Relaxed surfaces of Lu2Si2O7 (C2/m)

Miller indices refer to the conventional cell with roughly a = 6.8 Å, b = 8.8 Å, c = 4.7 Å, beta = 102.0°. A slab's termination, or an adsorbate's site, needn't be the most stable one. Unless it was free, the lattice is the bulk crystal's, which may come from another functional.

A (110) slab (4 Lu, 14 O and 4 Si atoms), relaxed in r2SCAN+rVV10:
22
Lattice="4.7171 0 0 0.6984 5.5132 0 0 0 24.6547" pbc="T T F"
O 2.256 1.839 7.575
O 4.481 5.027 7.843
Lu 0.748 3.183 8.199
Si 3.102 0.818 8.5
O 4.244 1.793 9.227
O 2.142 0.314 9.754
O 1.459 3.547 10.145
Si 2.345 4.73 10.85
Lu 4.778 2.139 11.326
O 3.598 4.034 11.611
O 0.725 0.099 11.868
O 3.293 1.438 12.787
O 1.119 3.016 13.044
Lu 4.656 4.911 13.329
Si 2.372 2.32 13.804
O 3.259 3.503 14.51
O 1.877 1.223 14.901
O 5.19 5.258 15.427
Si 0.917 0.719 16.155
Lu 3.969 3.868 16.456
O 4.954 2.023 16.811
O 2.461 5.211 17.08

A (20-1) slab (16 Lu, 56 O and 16 Si atoms), relaxed in r2SCAN+rVV10 with the first 34 atoms held:
88
Lattice="6.8224 0 0 -2.2497 13.458 0 0 0 27.237" pbc="T T F"
O 4.562 1.914 11.962
Si 3.327 2.959 12.034
O 3.437 8.643 11.962
Si 2.202 9.688 12.034
Lu -0.094 2.312 12.119
Lu 3.401 6.44 12.119
Lu -1.219 9.041 12.119
Lu 2.276 13.169 12.119
Si -0.02 5.793 12.203
Si -1.144 12.522 12.203
O 6.692 0.11 12.275
O 5.568 6.839 12.275
O -0.393 4.356 12.879
O 1.336 6.399 12.879
O -1.518 11.085 12.879
O 0.211 13.128 12.879
O 3.043 3.2 13.619
O 1.918 9.929 13.619
O 4.75 0.001 14.358
O 6.479 2.044 14.358
O 3.625 6.73 14.358
O 5.354 8.773 14.358
Si 6.106 0.607 15.034
O -0.606 6.29 14.962
Si 4.981 7.336 15.034
O -1.731 13.019 14.962
Lu -0.642 4.088 15.118
Lu 1.56 6.689 15.118
Lu -1.767 10.817 15.118
Lu 0.435 13.418 15.118
Si 2.759 3.441 15.203
Si 1.634 10.17 15.203
O 1.524 4.486 15.275
O 0.399 11.215 15.275
O 5.327 0.427 7.834
O 5.808 4.966 8.525
O 1.818 0.165 8.552
O 0.725 6.998 8.563
O 0.574 11.111 8.63
O 4.72 11.458 8.575
O 1.683 4.408 8.68
Lu 2.708 11.944 8.788
O 3.86 2.504 9.004
Si 0.437 5.473 9.016
Si -0.712 12.113 9.03
Si 5.044 1.339 9.118
Lu 1.627 2.116 9.138
O 2.722 9.289 9.088
Lu 3.875 4.655 9.17
Lu 0.562 8.975 9.173
O 6.38 2.042 9.833
Si 3.783 8.375 9.789
O 3.535 6.807 9.933
O 5.294 8.834 9.943
O 4.485 0.114 10.086
O 0.406 5.455 10.681
O -0.719 12.108 10.689
O 1.961 2.416 11.314
O 3.695 4.414 11.349
O 2.553 11.093 11.331
O 0.861 9.021 11.357
O 2.408 2.036 15.907
O 4.1 4.108 15.88
O 1.266 8.715 15.888
O 3 10.713 15.923
O 5.68 1.021 16.548
O 4.555 7.674 16.556
O 0.476 13.015 17.151
O -0.333 4.295 17.294
O 1.426 6.322 17.304
Si 1.178 4.754 17.448
O -1.419 11.087 17.404
O 2.239 3.84 18.149
Lu 4.399 4.154 18.064
Lu 1.086 8.474 18.067
Lu 3.334 11.013 18.099
Si -0.083 11.791 18.119
Si 5.673 1.016 18.207
Si 4.524 7.656 18.221
O 1.101 10.625 18.234
Lu 2.253 1.185 18.449
O 4.387 2.018 18.607
O 3.278 8.721 18.557
O 0.241 1.671 18.662
O 4.236 6.131 18.674
O -0.846 8.163 18.712
O 3.143 12.964 18.685
O -0.366 12.702 19.403

A (111) slab (8 Lu, 28 O and 8 Si atoms), relaxed in r2SCAN+rVV10:
44
Lattice="5.5572 0 0 0.8445 7.6818 0 0 0 27.4931" pbc="T T F"
O 4.092 1.125 7.902
O 3.093 4.688 8.147
Lu 4.661 3.36 8.496
O 1.784 7.012 8.653
Si 5.219 0.4 8.857
O 0.544 4.71 8.962
Si 1.996 5.355 9.106
O 0.551 1.739 9.195
Lu 2.488 1.002 9.537
O 5.09 7.395 9.96
O 3.645 2.678 10.277
O 2.534 5.337 10.67
O 1.989 0.342 11.538
Lu 4.339 6.284 11.617
Si 4.291 2.861 11.769
O 5.182 4.224 11.828
O 5.229 1.586 12.078
Si 0.705 0.416 12.549
Lu 1.613 4.67 12.643
O 6.258 6.701 12.588
O 3.078 2.977 12.837
O 3.217 5.938 13.446
O 1.155 0.843 14.047
O 1.293 3.804 14.656
O 3.67 0.081 14.905
Lu 2.759 2.112 14.85
Si 3.667 6.366 14.944
O 4.7 5.195 15.415
O 4.746 2.557 15.665
Si 5.637 3.921 15.724
Lu 5.59 0.497 15.876
O 2.382 6.44 15.955
O 1.838 1.444 16.823
O 0.726 4.103 17.216
O 5.684 7.068 17.533
Lu 1.884 5.779 17.956
O 3.821 5.043 18.298
Si 2.376 1.427 18.387
O 3.827 2.071 18.531
Si 4.71 6.381 18.636
O 3.432 7.451 18.84
Lu 5.268 3.421 18.997
O 1.279 2.093 19.346
O 5.837 5.656 19.592

A (132) slab (14 Lu, 49 O and 14 Si atoms), relaxed in r2SCAN+rVV10:
77
Lattice="7.728 0 0 3.2079 10.5911 0 0 0 28.0815" pbc="T T F"
O 9.539 8.19 8.509
O 6.66 0.246 8.747
O 1.059 2.405 8.675
O 7.361 10.232 8.738
Lu 3.141 1.601 8.926
Si 8.855 9.549 9.023
O 1.512 0.037 9.259
Si 7.977 1.064 9.26
O 6.127 7.241 9.311
O 4.485 3.11 9.473
Lu 5.902 9.094 10.123
Lu 2.181 7.065 10.329
O 8.076 5.708 10.438
O 8.48 8.95 10.549
O 7.452 1.749 10.639
Si 6.592 6.366 10.564
O 2.884 4.862 10.697
Lu 8.699 3.605 10.756
Si 4.337 4.082 10.752
O 5.528 5.199 10.894
O 2.502 2.003 10.988
O 3.834 8.453 11.018
O 6.569 7.443 11.873
O 4.31 0.405 12.135
O 4.621 3.233 12.139
O 5.075 10.365 12.19
Si 2.854 1.107 12.282
Lu 6.167 1.647 12.289
Si 3.778 9.34 12.376
O 9.559 7.248 12.6
Lu 8.253 8.956 12.637
O 10.126 10.155 12.642
O 7.744 3.226 12.762
O 2.698 1.929 13.664
O 4.145 8.475 13.694
O 3.649 5.673 13.806
Lu 5.597 6.843 13.833
Si 2.185 6.375 13.928
O 8.774 5.228 14.041
Lu 4.222 3.612 14.249
Si 7.634 4.08 14.153
O 6.17 4.782 14.275
O 5.674 1.98 14.388
O 7.121 8.526 14.417
O 9.803 7.229 15.32
O 7.421 0.3 15.439
Lu 1.566 1.499 15.444
O 7.988 3.207 15.482
Si 6.041 1.115 15.706
Lu 3.652 8.808 15.792
Si 6.965 9.348 15.799
O 4.744 0.09 15.891
O 5.198 7.222 15.943
O 5.509 10.05 15.947
O 3.25 3.012 16.208
O 5.985 2.003 17.064
O 7.317 8.452 17.093
O 4.291 5.256 17.187
Si 5.482 6.373 17.33
Lu 8.848 6.85 17.326
O 6.935 5.593 17.385
O 10.095 8.706 17.442
O 1.339 1.505 17.532
Si 3.227 4.089 17.517
O 1.743 4.747 17.644
Lu 7.638 3.39 17.752
Lu 3.917 1.362 17.959
O 5.334 7.345 18.609
O 3.692 3.214 18.771
Si 9.57 9.391 18.822
O 8.307 10.418 18.822
Si 0.964 0.906 19.058
Lu 6.678 8.854 19.156
O 2.458 0.223 19.344
O 3.159 10.209 19.335
O 8.76 8.05 19.407
O 8.008 2.265 19.573

A (110) slab (6 Lu, 21 O and 6 Si atoms), relaxed in r2SCAN+rVV10 with the first 15 atoms held:
33
Lattice="4.7171 0 0 0.6984 5.5132 0 0 0 29.9492" pbc="T T F"
O 0.712 0.127 11.74
O 3.54 3.986 11.714
O 3.306 1.411 12.914
O 1.177 3.065 12.94
Lu 4.717 4.888 13.351
Si 2.38 2.414 13.808
O 3.306 3.551 14.522
O 1.66 1.537 14.975
O 0.712 5.037 15.428
Si 0.94 0.661 16.142
Lu 4.019 3.7 16.599
O 2.144 0.01 17.009
O 4.731 1.664 17.035
O 2.608 2.948 18.209
O 5.195 4.602 18.235
O 2.337 1.743 7.558
O 4.629 4.971 7.785
Lu 0.84 3.101 8.173
Si 3.208 0.727 8.465
O 4.311 1.737 9.21
O 2.28 0.158 9.708
O 1.482 3.483 10.139
Si 2.361 4.682 10.834
Lu 4.731 2.145 11.322
Lu 3.306 0.929 18.627
Si 1.657 3.906 19.116
O 2.537 5.105 19.81
O 1.04 2.916 20.242
O 3.726 1.338 20.739
Si 4.829 2.348 21.484
Lu 3.178 5.487 21.776
O 4.107 3.617 22.164
O 0.983 1.331 22.391
